Relaxed surfaces of NbB3 (C2/c)

Miller indices refer to the conventional cell with roughly a = 5.4 Å, b = 3.1 Å, c = 16.9 Å, beta = 93.4°. A slab's termination, or an adsorbate's site, needn't be the most stable one. Unless it was free, the lattice is the bulk crystal's, which may come from another functional.

A (001) slab (12 B and 4 Nb atoms), relaxed in r2SCAN:
16
Lattice="3.0779 0 0 -1.539 2.6733 0 0 0 29.9164" pbc="T T F"
B 1.399 1.146 7.459
B -0.143 2.035 7.459
Nb -0.143 0.254 9.115
B 1.398 1.144 10.756
B -0.144 2.034 10.756
Nb -0.143 0.253 12.402
B 1.346 1.168 14.12
B -0.14 2.09 14.118
B 1.679 0.583 15.798
B 0.192 1.505 15.796
Nb 1.682 2.42 17.514
B 1.683 0.64 19.161
B 0.141 1.529 19.161
Nb 1.682 2.419 20.801
B 1.682 0.638 22.457
B 0.14 1.528 22.457

A (001) slab with H added as an adsorbate (48 B, 1 H and 16 Nb atoms), relaxed in r2SCAN with the first 32 atoms held:
65
Lattice="6.1559 0 0 -3.0779 5.3466 0 0 0 29.9164" pbc="T T F"
B 1.399 1.146 6.209
B 4.477 1.146 6.209
B -0.143 2.035 6.209
B 2.935 2.035 6.209
B -0.14 3.819 6.209
B 2.938 3.819 6.209
B -1.682 4.709 6.209
B 1.396 4.709 6.209
Nb -0.143 0.254 7.865
Nb 2.935 0.254 7.865
Nb -1.682 2.927 7.865
Nb 1.396 2.927 7.865
B 1.398 1.144 9.506
B 4.476 1.144 9.506
B -0.144 2.034 9.506
B 2.934 2.034 9.506
B -0.141 3.818 9.506
B 2.937 3.818 9.506
B -1.683 4.707 9.506
B 1.395 4.707 9.506
Nb -0.143 0.253 11.152
Nb 2.935 0.253 11.152
Nb -1.682 2.927 11.152
Nb 1.396 2.927 11.152
B 1.346 1.168 12.87
B 4.424 1.168 12.87
B -0.14 2.09 12.868
B 2.938 2.09 12.868
B -0.192 3.841 12.87
B 2.885 3.841 12.87
B -1.679 4.764 12.868
B 1.399 4.764 12.868
B 1.682 0.586 14.546
B 4.759 0.585 14.545
B 0.195 1.508 14.545
B 3.274 1.508 14.544
B 0.143 3.259 14.548
B 3.22 3.258 14.546
B -1.344 4.181 14.544
B 1.735 4.18 14.545
Nb -1.395 2.43 16.261
Nb 1.683 2.428 16.262
Nb -2.934 5.101 16.261
Nb 0.144 5.101 16.261
B 1.684 0.648 17.915
B 4.763 0.648 17.915
B 0.142 1.537 17.923
B 3.221 1.536 17.921
B 0.145 3.322 17.923
B 3.223 3.323 17.92
B -1.396 4.211 17.915
B 1.68 4.211 17.916
Nb 1.691 2.428 19.574
Nb 4.756 2.428 19.573
Nb 0.145 5.116 19.563
Nb 3.224 5.085 19.565
B 1.695 0.642 21.22
B 4.753 0.641 21.222
B 3.221 1.526 21.242
B 3.225 3.33 21.241
B -1.405 4.214 21.221
B 1.692 4.216 21.22
B 0.144 1.53 21.266
B 0.146 3.326 21.267
H 0.145 2.427 22.284

A (001) slab with H added as an adsorbate (48 B, 1 H and 16 Nb atoms), relaxed in r2SCAN with the first 32 atoms held:
65
Lattice="6.1559 0 0 -3.0779 5.3466 0 0 0 29.9164" pbc="T T F"
B 1.399 1.146 6.209
B 4.477 1.146 6.209
B -0.143 2.035 6.209
B 2.935 2.035 6.209
B -0.14 3.819 6.209
B 2.938 3.819 6.209
B -1.682 4.709 6.209
B 1.396 4.709 6.209
Nb -0.143 0.254 7.865
Nb 2.935 0.254 7.865
Nb -1.682 2.927 7.865
Nb 1.396 2.927 7.865
B 1.398 1.144 9.506
B 4.476 1.144 9.506
B -0.144 2.034 9.506
B 2.934 2.034 9.506
B -0.141 3.818 9.506
B 2.937 3.818 9.506
B -1.683 4.707 9.506
B 1.395 4.707 9.506
Nb -0.143 0.253 11.152
Nb 2.935 0.253 11.152
Nb -1.682 2.927 11.152
Nb 1.396 2.927 11.152
B 1.346 1.168 12.87
B 4.424 1.168 12.87
B -0.14 2.09 12.868
B 2.938 2.09 12.868
B -0.192 3.841 12.87
B 2.885 3.841 12.87
B -1.679 4.764 12.868
B 1.399 4.764 12.868
B 1.675 0.582 14.546
B 4.753 0.581 14.548
B 0.188 1.504 14.547
B 3.267 1.505 14.546
B 0.136 3.255 14.547
B 3.214 3.255 14.548
B -1.352 4.177 14.548
B 1.728 4.177 14.547
Nb 1.676 2.423 16.262
Nb 4.754 2.424 16.262
Nb 0.139 5.096 16.265
Nb 3.217 5.097 16.262
B 1.675 0.646 17.914
B 4.76 0.646 17.914
B 0.136 1.533 17.932
B 3.214 1.534 17.923
B 0.14 3.313 17.914
B 3.216 3.317 17.921
B -1.405 4.204 17.922
B 1.677 4.205 17.923
Nb 0.138 5.095 19.527
Nb 1.682 2.425 19.592
Nb 4.752 2.424 19.59
Nb 3.217 5.092 19.593
B 1.714 0.624 21.197
B 4.722 0.623 21.198
B 3.215 1.522 21.235
B 0.141 3.355 21.198
B -1.395 4.209 21.234
B 1.667 4.21 21.232
B 0.137 1.532 21.282
B 3.22 3.317 21.255
H 0.105 1.518 22.499
